Relaxed structures from a DFT study of SiMe2(NMe2)2 adsorbed on bare monoclinic WO3(001)

They can include metastable forms and reference structures, such as a clean host or a free molecule. Learned potentials proposed many of the starting structures, and made any amorphous part.

A slab (C6H18N2O96SiW32), relaxed in r2SCAN+rVV10 with the first 64 atoms held:
155
Lattice="10.4162 0 0 -0.0416 10.4161 0 0 0 37" pbc="T T F"
O 4.424 1.112 5
O 9.318 1.441 5.007
O 9.612 6.32 5
O 4.089 6.649 5.007
W 4.149 1.048 6.661
W 9.277 1.123 6.662
O 8.126 4.812 6.746
O 2.88 4.854 6.699
W 4.048 6.331 6.662
W 9.336 6.256 6.661
O 2.897 10.02 6.746
O 8.067 10.062 6.699
O 2.665 2.281 6.782
O 5.561 5.127 6.781
O 7.852 7.489 6.782
O 0.332 10.335 6.781
O 7.856 2.3 7.171
O 0.109 2.528 7.24
O 5.28 2.561 7.194
O 0.368 5.108 7.168
O 2.628 7.508 7.171
O 5.297 7.737 7.24
O 0.051 7.769 7.194
O 5.555 10.316 7.168
W 1.564 3.659 7.407
W 6.673 3.763 7.408
W 6.751 8.867 7.407
W 1.444 8.971 7.408
O 9.296 0.739 8.964
O 3.805 1.02 8.976
O 4.067 5.947 8.964
O 8.992 6.228 8.976
O 1.916 3.687 9.095
O 6.723 4.072 9.104
O 7.103 8.895 9.095
O 1.494 9.28 9.104
W 4.215 0.994 10.665
W 9.344 1.102 10.664
O 0.459 2.131 10.727
O 5.624 2.179 10.667
O 8.207 2.538 10.728
O 0.05 4.708 10.725
W 9.402 6.202 10.665
W 4.115 6.31 10.664
O 5.646 7.339 10.727
O 0.395 7.387 10.667
O 2.978 7.746 10.728
O 5.237 9.916 10.725
O 3.039 2.491 11.233
O 5.211 4.751 11.222
O 2.626 5.152 11.223
O 8.226 7.699 11.233
O -0.018 9.959 11.222
O 7.813 10.36 11.223
W 1.601 3.622 11.293
W 6.707 3.693 11.293
O 7.883 5.107 11.284
W 6.788 8.83 11.293
W 1.478 8.902 11.293
O 2.654 10.315 11.284
O 4.554 1.029 12.857
O 9.432 1.367 12.868
O 9.741 6.237 12.857
O 4.203 6.575 12.868
O 6.747 3.258 12.981
O 1.198 3.589 12.986
O 1.5 8.455 12.974
O 6.402 8.782 12.992
W 9.462 0.913 14.548
W 4.147 0.978 14.545
O 3.069 4.713 14.547
W 4.233 6.124 14.548
O 8.254 9.919 14.549
O 2.723 2.14 14.594
O 8.342 4.677 14.646
O 5.745 5.084 14.624
W 9.368 6.19 14.565
O 3.086 9.87 14.573
O 0.517 10.292 14.618
O 7.927 7.321 14.681
O 7.972 2.08 15.109
O 5.303 2.487 15.128
O 0.508 5.131 15.098
O 2.739 7.294 15.104
O 0.069 7.702 15.133
O 5.672 10.326 15.103
O 0.135 2.44 15.187
W 6.825 3.51 15.167
W 1.543 3.611 15.177
O 5.319 7.647 15.18
W 1.595 8.721 15.18
W 6.727 8.819 15.179
O 3.771 0.896 16.65
O 9.465 0.513 16.722
O 4.182 5.766 16.721
O 1.941 3.624 16.872
O 6.911 3.897 16.864
O 7.124 8.816 16.872
O 1.655 9.086 16.88
O 9.203 6.098 16.956
W 4.222 0.979 18.314
O 5.736 2.034 18.338
W 9.523 0.841 18.415
W 4.256 6.041 18.423
O 0.549 2.026 18.592
O 5.33 9.912 18.579
O 8.388 2.314 18.663
W 9.417 6.172 18.685
O 5.636 7.244 18.679
O 3.092 7.548 18.681
O 0.448 7.328 18.795
O 3.232 2.4 18.939
O 0.189 4.671 18.924
O 5.366 4.648 18.962
W 6.879 3.449 19.076
O 2.818 5.028 19.127
O 8.199 7.542 19.065
W 6.762 8.799 19.143
O 0.172 9.921 19.093
O 8.011 10.217 19.067
O 2.85 10.262 19.064
W 1.645 3.513 19.175
O 8.029 4.904 19.201
W 1.736 8.757 19.193
O 6.651 3.003 20.694
O 1.544 3.235 20.841
H 1.332 6.301 20.835
O 6.439 8.814 20.806
H 9.774 8.479 20.854
O 1.829 8.595 20.873
H 6.657 5.888 20.967
H 9.212 3.367 21.154
N 9.654 6.378 21.277
C 0.642 6.039 21.63
C 9.395 7.804 21.616
H 8.325 7.979 21.707
H 0.736 4.973 21.805
C 6.823 5.804 22.04
C 9.07 3.617 22.206
H 6.193 4.995 22.415
Si 8.604 5.407 22.409
H 0.952 6.575 22.531
H 6.485 6.737 22.488
H 8.269 2.988 22.594
H 9.876 8.061 22.564
H 9.992 3.353 22.721
N 8.931 5.865 24.043
H 7.482 7.395 24.14
H 0.109 4.514 24.327
C 8.302 6.981 24.722
C 10.033 5.344 24.829
H 9.02 7.791 24.913
H 0.374 6.117 25.02
H 7.902 6.664 25.694
H 9.677 4.987 25.804

A slab (C6H18N2O96SiW32), relaxed in r2SCAN+rVV10 with the first 64 atoms held:
155
Lattice="10.4162 0 0 -0.0416 10.4161 0 0 0 37" pbc="T T F"
O 4.424 1.112 5
O 9.318 1.441 5.007
O 9.612 6.32 5
O 4.089 6.649 5.007
W 4.149 1.048 6.661
W 9.277 1.123 6.662
O 8.126 4.812 6.746
O 2.88 4.854 6.699
W 4.048 6.331 6.662
W 9.336 6.256 6.661
O 2.897 10.02 6.746
O 8.067 10.062 6.699
O 2.665 2.281 6.782
O 5.561 5.127 6.781
O 7.852 7.489 6.782
O 0.332 10.335 6.781
O 7.856 2.3 7.171
O 0.109 2.528 7.24
O 5.28 2.561 7.194
O 0.368 5.108 7.168
O 2.628 7.508 7.171
O 5.297 7.737 7.24
O 0.051 7.769 7.194
O 5.555 10.316 7.168
W 1.564 3.659 7.407
W 6.673 3.763 7.408
W 6.751 8.867 7.407
W 1.444 8.971 7.408
O 9.296 0.739 8.964
O 3.805 1.02 8.976
O 4.067 5.947 8.964
O 8.992 6.228 8.976
O 1.916 3.687 9.095
O 6.723 4.072 9.104
O 7.103 8.895 9.095
O 1.494 9.28 9.104
W 4.215 0.994 10.665
W 9.344 1.102 10.664
O 0.459 2.131 10.727
O 5.624 2.179 10.667
O 8.207 2.538 10.728
O 0.05 4.708 10.725
W 9.402 6.202 10.665
W 4.115 6.31 10.664
O 5.646 7.339 10.727
O 0.395 7.387 10.667
O 2.978 7.746 10.728
O 5.237 9.916 10.725
O 3.039 2.491 11.233
O 5.211 4.751 11.222
O 2.626 5.152 11.223
O 8.226 7.699 11.233
O -0.018 9.959 11.222
O 7.813 10.36 11.223
W 1.601 3.622 11.293
W 6.707 3.693 11.293
O 7.883 5.107 11.284
W 6.788 8.83 11.293
W 1.478 8.902 11.293
O 2.654 10.315 11.284
O 4.554 1.029 12.857
O 9.432 1.367 12.868
O 9.741 6.237 12.857
O 4.203 6.575 12.868
O 6.743 3.254 12.977
O 1.205 3.595 12.988
O 1.514 8.461 12.977
O 6.392 8.802 12.989
W 9.471 0.922 14.55
W 4.15 0.996 14.55
O 2.721 2.138 14.609
O 3.067 4.723 14.57
O 8.323 4.677 14.623
O 5.745 5.086 14.617
W 4.242 6.131 14.552
W 9.34 6.204 14.551
O 7.911 7.346 14.613
O 3.094 9.884 14.619
O 8.252 9.931 14.564
O 0.516 10.294 14.615
O 7.971 2.087 15.121
O 5.297 2.496 15.116
O 0.486 5.131 15.119
O 2.744 7.296 15.123
O 0.07 7.704 15.118
O 5.672 10.339 15.12
O 0.131 2.447 15.174
W 6.826 3.513 15.181
W 1.538 3.628 15.182
O 5.321 7.656 15.174
W 1.598 8.722 15.183
W 6.726 8.838 15.181
O 9.479 0.543 16.731
O 3.833 0.948 16.741
O 4.256 5.761 16.74
O 9.034 6.156 16.745
O 1.937 3.595 16.875
O 6.868 3.878 16.882
O 7.131 8.809 16.874
O 1.644 9.093 16.882
W 9.501 0.85 18.429
W 4.173 0.971 18.432
W 4.272 6.06 18.44
W 9.365 6.18 18.437
O 5.645 2.096 18.624
O 8.325 2.328 18.647
O 0.417 7.308 18.627
O 0.475 2.07 18.688
O 0.158 4.738 18.699
O 5.665 7.282 18.688
O 3.091 7.538 18.652
O 5.351 9.947 18.677
O 3.093 2.35 19.073
O 5.39 4.707 19.08
O 2.815 5.018 19.066
O 8.056 4.979 19.116
O 8.279 7.564 19.07
O 0.169 9.922 19.079
O 2.841 10.187 19.141
O 8.013 10.234 19.077
W 6.896 3.484 19.166
W 1.588 3.575 19.187
W 1.67 8.695 19.178
W 6.779 8.789 19.171
O 6.902 3.17 20.832
O 1.664 8.381 20.841
O 1.355 3.541 20.862
O 6.54 8.766 20.85
H 3.932 6.28 20.964
H 4.148 3.87 21.293
H 7.892 6.803 21.551
H 8.372 5.103 21.692
H 4.994 7.379 21.885
C 4.375 6.484 21.954
C 4.383 4.111 22.339
C 8.089 5.994 22.256
N 5.129 5.346 22.414
H 3.509 6.701 22.597
H 4.954 3.284 22.753
H 3.424 4.19 22.869
H 8.937 6.281 22.883
Si 6.61 5.589 23.305
H 7.729 8.249 23.507
H 7.112 3.196 23.625
H 6.148 8.976 23.802
C 6.887 8.264 24.195
C 6.932 4.043 24.291
N 6.321 6.943 24.353
H 7.829 4.188 24.896
H 4.376 7.585 24.88
H 6.112 3.781 24.963
C 5.179 6.923 25.238
H 7.234 8.65 25.163
H 4.769 5.915 25.319
H 5.458 7.261 26.244

A slab (C6H18N2O96SiW32), relaxed in r2SCAN+rVV10 with the first 64 atoms held:
155
Lattice="10.4162 0 0 -0.0416 10.4161 0 0 0 37" pbc="T T F"
O 4.424 1.112 5
O 9.318 1.441 5.007
O 9.612 6.32 5
O 4.089 6.649 5.007
W 4.149 1.048 6.661
W 9.277 1.123 6.662
O 8.126 4.812 6.746
O 2.88 4.854 6.699
W 4.048 6.331 6.662
W 9.336 6.256 6.661
O 2.897 10.02 6.746
O 8.067 10.062 6.699
O 2.665 2.281 6.782
O 5.561 5.127 6.781
O 7.852 7.489 6.782
O 0.332 10.335 6.781
O 7.856 2.3 7.171
O 0.109 2.528 7.24
O 5.28 2.561 7.194
O 0.368 5.108 7.168
O 2.628 7.508 7.171
O 5.297 7.737 7.24
O 0.051 7.769 7.194
O 5.555 10.316 7.168
W 1.564 3.659 7.407
W 6.673 3.763 7.408
W 6.751 8.867 7.407
W 1.444 8.971 7.408
O 9.296 0.739 8.964
O 3.805 1.02 8.976
O 4.067 5.947 8.964
O 8.992 6.228 8.976
O 1.916 3.687 9.095
O 6.723 4.072 9.104
O 7.103 8.895 9.095
O 1.494 9.28 9.104
W 4.215 0.994 10.665
W 9.344 1.102 10.664
O 0.459 2.131 10.727
O 5.624 2.179 10.667
O 8.207 2.538 10.728
O 0.05 4.708 10.725
W 9.402 6.202 10.665
W 4.115 6.31 10.664
O 5.646 7.339 10.727
O 0.395 7.387 10.667
O 2.978 7.746 10.728
O 5.237 9.916 10.725
O 3.039 2.491 11.233
O 5.211 4.751 11.222
O 2.626 5.152 11.223
O 8.226 7.699 11.233
O -0.018 9.959 11.222
O 7.813 10.36 11.223
W 1.601 3.622 11.293
W 6.707 3.693 11.293
O 7.883 5.107 11.284
W 6.788 8.83 11.293
W 1.478 8.902 11.293
O 2.654 10.315 11.284
O 4.554 1.029 12.857
O 9.432 1.367 12.868
O 9.741 6.237 12.857
O 4.203 6.575 12.868
O 6.737 3.255 12.977
O 1.204 3.592 12.988
O 1.507 8.465 12.978
O 6.392 8.801 12.989
W 4.234 6.131 14.55
W 9.461 0.928 14.554
W 4.151 0.99 14.55
O 2.722 2.133 14.613
O 3.065 4.718 14.555
O 8.32 4.675 14.617
O 5.742 5.087 14.621
W 9.338 6.198 14.551
O 7.91 7.343 14.611
O 3.091 9.882 14.613
O 8.251 9.932 14.566
O 0.509 10.296 14.637
O 7.967 2.092 15.111
O 5.294 2.494 15.123
O 0.488 5.13 15.117
O 2.738 7.292 15.109
O 0.066 7.702 15.124
O 5.672 10.336 15.119
O 0.132 2.45 15.178
W 6.816 3.517 15.183
W 1.54 3.625 15.179
O 5.317 7.654 15.176
W 1.591 8.722 15.179
W 6.725 8.831 15.18
O 9.441 0.583 16.748
O 3.838 0.932 16.743
O 4.228 5.754 16.729
O 9.024 6.139 16.744
O 1.954 3.604 16.87
O 6.87 3.883 16.883
O 7.132 8.797 16.871
O 1.66 9.08 16.881
W 9.488 0.869 18.45
W 4.186 0.95 18.433
W 4.262 6.062 18.426
W 9.371 6.157 18.433
O 0.49 2.066 18.65
O 5.645 2.09 18.621
O 0.424 7.286 18.616
O 8.313 2.337 18.672
O 0.159 4.718 18.675
O 5.666 7.265 18.668
O 3.099 7.539 18.662
O 5.347 9.929 18.672
O 0.162 9.896 19.023
O 3.103 2.348 19.073
O 5.38 4.71 19.073
O 2.816 5.027 19.084
O 8.06 4.978 19.147
O 8.29 7.55 19.076
O 2.83 10.19 19.144
O 7.999 10.217 19.067
W 6.88 3.493 19.18
W 1.609 3.562 19.169
W 1.659 8.695 19.159
W 6.791 8.765 19.174
O 6.852 3.186 20.844
O 1.346 3.524 20.842
O 1.629 8.399 20.828
O 6.531 8.741 20.846
H 10.176 0.793 20.884
H 8.474 0.947 21.446
H 9.522 2.383 21.373
C 9.495 1.311 21.569
H 2.835 1.611 21.839
H 8.96 9.192 21.82
H 2.068 0.019 22.067
H 10.077 7.918 22.323
C 2.45 0.9 22.584
C 9.421 8.719 22.684
H 3.297 0.579 23.206
Si 10.197 0.973 23.269
H 8.619 8.256 23.277
N 1.415 1.509 23.393
H 2.197 3.462 23.387
N 10.173 9.673 23.468
C 1.867 2.688 24.093
H 1.273 8.368 24.12
H 9.136 2.924 24.39
H 8.16 1.465 24.528
C 0.523 9.057 24.529
C 9.183 1.847 24.565
H 2.717 2.45 24.746
H 1.072 3.105 24.709
H 1.047 9.816 25.113
H 10.291 8.481 25.204
H 9.566 1.679 25.574

A slab (C6H18N2O96SiW32), relaxed in r2SCAN+rVV10 with the first 64 atoms held:
155
Lattice="10.4162 0 0 -0.0416 10.4161 0 0 0 37" pbc="T T F"
O 4.424 1.112 5
O 9.318 1.441 5.007
O 9.612 6.32 5
O 4.089 6.649 5.007
W 4.149 1.048 6.661
W 9.277 1.123 6.662
O 8.126 4.812 6.746
O 2.88 4.854 6.699
W 4.048 6.331 6.662
W 9.336 6.256 6.661
O 2.897 10.02 6.746
O 8.067 10.062 6.699
O 2.665 2.281 6.782
O 5.561 5.127 6.781
O 7.852 7.489 6.782
O 0.332 10.335 6.781
O 7.856 2.3 7.171
O 0.109 2.528 7.24
O 5.28 2.561 7.194
O 0.368 5.108 7.168
O 2.628 7.508 7.171
O 5.297 7.737 7.24
O 0.051 7.769 7.194
O 5.555 10.316 7.168
W 1.564 3.659 7.407
W 6.673 3.763 7.408
W 6.751 8.867 7.407
W 1.444 8.971 7.408
O 9.296 0.739 8.964
O 3.805 1.02 8.976
O 4.067 5.947 8.964
O 8.992 6.228 8.976
O 1.916 3.687 9.095
O 6.723 4.072 9.104
O 7.103 8.895 9.095
O 1.494 9.28 9.104
W 4.215 0.994 10.665
W 9.344 1.102 10.664
O 0.459 2.131 10.727
O 5.624 2.179 10.667
O 8.207 2.538 10.728
O 0.05 4.708 10.725
W 9.402 6.202 10.665
W 4.115 6.31 10.664
O 5.646 7.339 10.727
O 0.395 7.387 10.667
O 2.978 7.746 10.728
O 5.237 9.916 10.725
O 3.039 2.491 11.233
O 5.211 4.751 11.222
O 2.626 5.152 11.223
O 8.226 7.699 11.233
O -0.018 9.959 11.222
O 7.813 10.36 11.223
W 1.601 3.622 11.293
W 6.707 3.693 11.293
O 7.883 5.107 11.284
W 6.788 8.83 11.293
W 1.478 8.902 11.293
O 2.654 10.315 11.284
O 4.554 1.029 12.857
O 9.432 1.367 12.868
O 9.741 6.237 12.857
O 4.203 6.575 12.868
O 6.74 3.251 12.976
O 1.202 3.593 12.989
O 1.512 8.461 12.977
O 6.388 8.801 12.987
W 4.24 6.128 14.55
W 9.334 6.201 14.549
W 9.466 0.92 14.55
W 4.151 0.993 14.551
O 2.723 2.136 14.609
O 3.062 4.723 14.556
O 8.32 4.673 14.613
O 5.743 5.082 14.615
O 7.908 7.346 14.603
O 3.092 9.883 14.618
O 8.249 9.93 14.557
O 0.512 10.29 14.621
O 7.971 2.087 15.118
O 5.297 2.493 15.123
O 0.48 5.126 15.123
O 2.743 7.293 15.119
O 0.068 7.698 15.12
O 5.671 10.336 15.12
O 0.134 2.442 15.181
W 6.824 3.512 15.183
W 1.536 3.626 15.177
O 5.321 7.651 15.18
W 1.595 8.718 15.177
W 6.724 8.834 15.182
O 9.453 0.54 16.734
O 3.838 0.94 16.749
O 4.248 5.739 16.73
O 8.996 6.153 16.735
O 1.957 3.601 16.866
O 6.878 3.884 16.882
O 7.139 8.808 16.871
O 1.645 9.086 16.878
W 9.5 0.845 18.432
W 4.178 0.963 18.441
W 4.278 6.053 18.426
W 9.355 6.169 18.422
O 5.646 2.106 18.609
O 0.168 4.737 18.629
O 0.41 7.302 18.601
O 3.094 7.526 18.643
O 0.475 2.069 18.651
O 8.323 2.321 18.669
O 5.662 7.278 18.668
O 5.361 9.944 18.67
O 3.085 2.346 19.068
O 5.4 4.715 19.086
O 2.829 5.02 19.086
O 8.076 4.97 19.146
O 8.278 7.553 19.072
W 1.666 8.68 19.148
O 0.168 9.912 19.058
O 2.833 10.175 19.122
O 8.016 10.226 19.106
W 6.896 3.478 19.178
W 1.592 3.578 19.151
W 6.784 8.782 19.184
O 6.872 3.161 20.841
O 1.297 3.561 20.819
O 1.648 8.372 20.816
H 4.77 1.159 20.898
O 6.51 8.742 20.853
H 10.356 1.547 21.26
H 4.016 3.321 21.361
H 0.752 0.033 21.709
H 4.123 10.169 21.816
C 4.532 0.773 21.906
C 0.125 0.84 22.084
H 9.573 0.413 22.38
H 5.504 0.752 22.421
C 3.904 3.045 22.417
N 3.579 1.639 22.547
H 3.112 3.663 22.839
H 4.854 3.285 22.915
H 10.275 3.396 22.87
H 2.261 9.145 22.959
N 0.754 1.517 23.195
Si 2.368 1.121 23.689
C 10.402 2.649 23.664
C 2.486 9.697 23.873
H 9.4 2.326 23.977
H 3.495 9.423 24.19
H 0.471 3.125 24.514
H 1.79 9.354 24.643
H 2.727 3.075 25.221
C 2.683 1.989 25.309
H 3.647 1.657 25.704
H 1.918 1.742 26.048

A slab (C6H18N2O96SiW32), relaxed in r2SCAN+rVV10 with the first 64 atoms held:
155
Lattice="10.4162 0 0 -0.0416 10.4161 0 0 0 37" pbc="T T F"
O 4.424 1.112 5
O 9.318 1.441 5.007
O 9.612 6.32 5
O 4.089 6.649 5.007
W 4.149 1.048 6.661
W 9.277 1.123 6.662
O 8.126 4.812 6.746
O 2.88 4.854 6.699
W 4.048 6.331 6.662
W 9.336 6.256 6.661
O 2.897 10.02 6.746
O 8.067 10.062 6.699
O 2.665 2.281 6.782
O 5.561 5.127 6.781
O 7.852 7.489 6.782
O 0.332 10.335 6.781
O 7.856 2.3 7.171
O 0.109 2.528 7.24
O 5.28 2.561 7.194
O 0.368 5.108 7.168
O 2.628 7.508 7.171
O 5.297 7.737 7.24
O 0.051 7.769 7.194
O 5.555 10.316 7.168
W 1.564 3.659 7.407
W 6.673 3.763 7.408
W 6.751 8.867 7.407
W 1.444 8.971 7.408
O 9.296 0.739 8.964
O 3.805 1.02 8.976
O 4.067 5.947 8.964
O 8.992 6.228 8.976
O 1.916 3.687 9.095
O 6.723 4.072 9.104
O 7.103 8.895 9.095
O 1.494 9.28 9.104
W 4.215 0.994 10.665
W 9.344 1.102 10.664
O 0.459 2.131 10.727
O 5.624 2.179 10.667
O 8.207 2.538 10.728
O 0.05 4.708 10.725
W 9.402 6.202 10.665
W 4.115 6.31 10.664
O 5.646 7.339 10.727
O 0.395 7.387 10.667
O 2.978 7.746 10.728
O 5.237 9.916 10.725
O 3.039 2.491 11.233
O 5.211 4.751 11.222
O 2.626 5.152 11.223
O 8.226 7.699 11.233
O -0.018 9.959 11.222
O 7.813 10.36 11.223
W 1.601 3.622 11.293
W 6.707 3.693 11.293
O 7.883 5.107 11.284
W 6.788 8.83 11.293
W 1.478 8.902 11.293
O 2.654 10.315 11.284
O 4.554 1.029 12.857
O 9.432 1.367 12.868
O 9.741 6.237 12.857
O 4.203 6.575 12.868
O 6.74 3.252 12.976
O 1.203 3.593 12.989
O 1.511 8.461 12.977
O 6.389 8.801 12.987
W 9.334 6.201 14.55
W 9.465 0.921 14.55
W 4.151 0.993 14.551
O 2.723 2.136 14.608
O 3.062 4.723 14.558
O 8.32 4.674 14.614
O 5.744 5.083 14.616
W 4.239 6.129 14.55
O 7.908 7.346 14.605
O 3.091 9.883 14.617
O 8.249 9.93 14.557
O 0.512 10.291 14.621
O 7.971 2.088 15.118
O 5.297 2.493 15.122
O 0.481 5.127 15.123
O 2.743 7.294 15.119
O 0.068 7.699 15.12
O 5.671 10.336 15.12
O 0.134 2.443 15.18
W 6.823 3.513 15.184
W 1.537 3.626 15.178
O 5.32 7.652 15.179
W 1.594 8.719 15.178
W 6.725 8.834 15.182
O 9.453 0.543 16.732
O 3.838 0.941 16.744
O 4.248 5.745 16.729
O 9.001 6.153 16.737
O 1.955 3.598 16.868
O 6.875 3.883 16.884
O 7.138 8.808 16.872
O 1.643 9.086 16.88
W 9.492 0.85 18.43
W 4.177 0.958 18.436
W 4.272 6.059 18.426
W 9.356 6.166 18.425
O 5.641 2.11 18.618
O 0.172 4.74 18.636
O 0.407 7.306 18.612
O 3.09 7.529 18.646
O 0.471 2.073 18.66
O 8.318 2.322 18.668
O 5.659 7.283 18.675
O 5.364 9.949 18.671
O 3.086 2.344 19.073
O 5.402 4.722 19.09
O 2.832 5.018 19.083
O 8.077 4.969 19.145
O 8.276 7.552 19.078
O 0.17 9.92 19.064
O 2.835 10.177 19.121
O 8.018 10.226 19.104
W 6.888 3.482 19.18
W 1.595 3.574 19.153
W 1.658 8.685 19.151
W 6.785 8.777 19.187
O 6.869 3.165 20.845
O 1.312 3.56 20.825
O 1.651 8.384 20.823
H 4.811 1.215 20.937
O 6.512 8.749 20.858
H 0.012 1.533 21.258
H 3.993 3.326 21.395
H 4.082 10.193 21.748
H 0.721 10.415 21.743
C 4.535 0.773 21.906
C 0.155 0.832 22.092
H 9.585 0.443 22.378
H 5.488 0.672 22.445
C 3.917 3.048 22.452
N 3.607 1.64 22.589
H 4.881 3.289 22.92
H 10.349 3.4 22.853
H 3.135 3.66 22.901
H 2.275 9.139 22.963
N 0.78 1.505 23.21
Si 2.39 1.103 23.719
C 0.028 2.658 23.655
H 9.431 2.356 23.949
C 2.508 9.679 23.882
H 3.522 9.405 24.184
H 0.507 3.129 24.512
H 1.821 9.327 24.655
C 2.695 1.963 25.344
H 2.748 3.049 25.26
H 3.65 1.621 25.75
H 1.917 1.719 26.072
